Relaxed structures: Pbcn W2C(010) on P63/mmc Zr(10-10)

2 cells of W2C(010) on 3 of Zr(10-10), with [001] along [0001]; the film is strained by +3.2% and −1.0% in the plane and −1.3% along its normal. The learned potential PET-MAD placed the film on the substrate, for up to three pairs of terminations. DFT then relaxed up to 6 Å on each side of the interface, with the rest of the substrate held and the rest of the film rigid, and the same atoms of each slab alone.

The interface (16 C, 32 W and 30 Zr atoms), relaxed in r2SCAN+rVV10:
78
Lattice="0 5.1401 0 -9.709 0 0 0 0 38.4" pbc="T T F"
Zr -6.489 3.857 7.09
Zr -3.252 3.857 7.09
Zr -0.016 3.857 7.09
Zr -8.104 1.286 7.975
Zr -4.868 1.286 7.975
Zr -1.632 1.286 7.975
Zr -8.098 3.86 9.776
Zr -4.862 3.86 9.776
Zr -1.626 3.86 9.776
Zr -6.48 1.29 10.685
Zr -3.243 1.29 10.685
Zr -0.007 1.29 10.685
Zr -6.473 3.855 12.542
Zr -3.236 3.855 12.542
Zr 0 3.855 12.542
Zr -8.091 1.285 13.476
Zr -4.854 1.285 13.476
Zr -1.618 1.285 13.476
Zr -4.864 3.839 15.251
Zr -8.1 3.816 15.361
Zr -1.559 3.842 15.474
Zr -6.436 1.311 16.247
Zr -3.263 1.296 16.153
Zr -9.62 1.17 16.392
Zr -6.514 3.936 17.979
Zr -3.37 3.945 17.961
Zr -0.003 3.339 18.753
Zr -1.809 0.816 18.901
Zr -7.839 0.933 19.243
Zr -4.737 1.947 19.185
C -1.057 1.773 20.666
W -2.381 3.388 20.733
W -5.058 4.853 20.704
C -6.193 1.532 20.777
W -7.259 3.34 20.781
W -0.131 5.054 21.058
W -2.508 0.83 22.131
W -4.912 2.455 22.24
C -3.667 4.196 22.185
W -7.262 0.715 22.343
W -0.031 2.494 22.284
C -8.471 4.162 22.336
C -3.656 1.618 23.727
W -2.423 3.33 23.706
W -4.889 5.024 23.721
C -8.514 1.617 23.784
W -7.255 3.305 23.785
W -0.042 5.053 23.82
W -2.466 0.769 25.23
W -4.842 2.463 25.247
W -7.326 0.732 25.286
W -0.009 2.487 25.27
C -6.063 4.184 25.297
C -1.271 4.177 25.293
C -6.09 1.611 26.733
C -1.235 1.611 26.733
W -7.341 3.318 26.767
W -2.487 3.318 26.767
W -9.693 5.042 26.768
W -4.838 5.042 26.768
W -7.274 0.755 28.257
W -2.42 0.755 28.257
W -4.904 2.467 28.256
W -0.05 2.467 28.256
C -8.518 4.182 28.27
C -3.663 4.182 28.27
C -8.518 1.611 29.777
C -3.664 1.611 29.777
W -7.288 3.305 29.756
W -2.433 3.305 29.756
W -4.889 5.049 29.761
W -0.034 5.049 29.761
W -7.095 0.718 31.07
W -2.24 0.718 31.07
W -5.09 2.496 31.072
W -0.235 2.496 31.072
C -6.091 4.18 31.362
C -1.236 4.18 31.362

The strained slab of Pbcn W2C(010) alone (16 C and 32 W atoms), relaxed in r2SCAN+rVV10:
48
Lattice="0 5.1401 0 -9.709 0 0 0 0 24" pbc="T T F"
C -6.084 1.584 6.609
C -1.23 1.584 6.609
W -7.04 3.294 6.894
W -2.185 3.294 6.894
W -5.127 5.014 6.893
W -0.273 5.014 6.893
C -8.511 4.155 8.165
C -3.657 4.155 8.165
W -7.259 0.701 8.273
W -2.404 0.701 8.273
W -4.908 2.467 8.271
W -0.053 2.467 8.271
C -8.511 1.584 9.734
C -3.657 1.584 9.734
W -7.284 3.288 9.73
W -2.429 3.288 9.73
W -4.885 5.021 9.729
W -0.03 5.021 9.729
W -7.31 0.722 11.234
W -2.456 0.722 11.234
W -4.857 2.447 11.234
W -0.003 2.447 11.234
C -6.084 4.154 11.272
C -1.229 4.154 11.272
C -6.084 1.585 12.718
C -1.229 1.585 12.718
W -7.336 3.293 12.752
W -2.481 3.293 12.752
W -9.687 5.016 12.753
W -4.833 5.016 12.753
W -7.268 0.73 14.242
W -2.414 0.73 14.242
W -4.899 2.441 14.241
W -0.044 2.441 14.241
C -8.512 4.157 14.255
C -3.658 4.157 14.255
W -7.282 3.28 15.741
W -2.427 3.28 15.741
W -4.883 5.024 15.746
W -0.029 5.024 15.746
C -8.513 1.585 15.762
C -3.658 1.585 15.762
W -7.089 0.692 17.055
W -2.235 0.692 17.055
W -5.084 2.47 17.057
W -0.229 2.47 17.057
C -6.085 4.154 17.347
C -1.23 4.154 17.347

The interface (16 C, 32 W and 30 Zr atoms), relaxed in r2SCAN+rVV10:
78
Lattice="0 5.1401 0 -9.709 0 0 0 0 38.4" pbc="T T F"
Zr -6.489 3.857 7.105
Zr -3.252 3.857 7.105
Zr -0.016 3.857 7.105
Zr -8.104 1.286 7.99
Zr -4.868 1.286 7.99
Zr -1.632 1.286 7.99
Zr -8.098 3.86 9.79
Zr -4.862 3.86 9.79
Zr -1.626 3.86 9.79
Zr -6.48 1.29 10.7
Zr -3.243 1.29 10.7
Zr -0.007 1.29 10.7
Zr -6.473 3.855 12.557
Zr -3.236 3.855 12.557
Zr 0 3.855 12.557
Zr -8.091 1.285 13.491
Zr -4.854 1.285 13.491
Zr -1.618 1.285 13.491
Zr -4.835 3.848 15.262
Zr -1.581 3.84 15.407
Zr -8.15 3.866 15.462
Zr -6.462 1.311 16.152
Zr -3.26 1.321 16.234
Zr -0.047 1.192 16.413
Zr -6.351 3.952 17.936
Zr -3.204 3.936 17.999
Zr -9.667 3.262 18.9
Zr -7.807 0.789 18.987
Zr -1.947 0.894 19.192
Zr -4.923 2.02 19.163
C -8.571 1.839 20.706
C -3.515 1.551 20.777
W -2.323 3.333 20.83
W -7.18 3.394 20.823
W -4.857 4.923 20.753
W -0.009 0.092 21.052
W -7.154 0.887 22.163
W -4.771 2.448 22.241
C -3.569 4.192 22.25
W -2.36 0.787 22.317
W -9.704 2.6 22.256
C -8.388 4.297 22.279
C -6.01 1.652 23.766
C -1.138 1.678 23.8
W -7.253 3.36 23.799
W -2.429 3.36 23.815
W -4.766 5.079 23.762
W -9.56 5.136 23.861
W -7.254 0.806 25.249
W -4.739 2.517 25.245
C -6.002 4.226 25.244
C -1.154 4.241 25.249
W -2.399 0.813 25.276
W -9.601 2.533 25.273
C -8.43 1.667 26.799
C -3.575 1.667 26.799
W -7.168 3.385 26.789
W -2.314 3.385 26.789
W -9.689 5.087 26.787
W -4.835 5.087 26.787
W -7.168 0.819 28.242
W -2.314 0.819 28.242
W -9.693 2.512 28.242
W -4.839 2.512 28.242
C -8.43 4.236 28.248
C -3.576 4.236 28.248
C -6.004 1.665 29.816
C -1.15 1.665 29.816
W -7.319 3.347 29.827
W -2.465 3.347 29.827
W -9.543 5.123 29.826
W -4.689 5.123 29.826
W -7.302 0.638 31.017
W -2.447 0.638 31.017
W -9.569 2.695 31.017
W -4.715 2.695 31.017
C -6.003 4.239 31.348
C -1.149 4.239 31.348

The strained slab of Pbcn W2C(010) alone (16 C and 32 W atoms), relaxed in r2SCAN+rVV10:
48
Lattice="0 5.1401 0 -9.709 0 0 0 0 24" pbc="T T F"
C -8.421 1.663 6.67
C -3.567 1.663 6.67
W -4.863 0.118 7.004
W -0.008 0.118 7.004
W -7.125 3.208 7.004
W -2.271 3.208 7.004
W -7.114 0.782 8.175
W -2.259 0.782 8.175
W -4.874 2.544 8.175
W -0.02 2.544 8.175
C -8.421 4.233 8.181
C -3.567 4.233 8.181
C -5.994 1.663 9.742
C -1.14 1.663 9.742
W -7.28 3.395 9.781
W -2.426 3.395 9.781
W -9.562 5.071 9.781
W -4.708 5.071 9.781
W -7.239 0.825 11.242
W -2.384 0.825 11.242
W -9.604 2.501 11.242
W -4.749 2.501 11.242
C -5.994 4.233 11.217
C -1.14 4.233 11.217
C -8.421 1.663 12.774
C -3.567 1.663 12.774
W -7.16 3.382 12.765
W -2.305 3.382 12.765
W -9.681 5.084 12.762
W -4.826 5.084 12.762
W -7.16 0.816 14.217
W -2.305 0.816 14.217
W -9.685 2.509 14.217
W -4.83 2.509 14.217
C -8.421 4.232 14.224
C -3.567 4.232 14.224
C -5.996 1.661 15.791
C -1.141 1.661 15.791
W -7.311 3.343 15.802
W -2.457 3.343 15.802
W -9.534 5.12 15.801
W -4.68 5.12 15.801
W -7.293 0.635 16.992
W -2.439 0.635 16.992
W -9.56 2.691 16.993
W -4.706 2.691 16.993
C -5.995 4.236 17.323
C -1.14 4.236 17.323
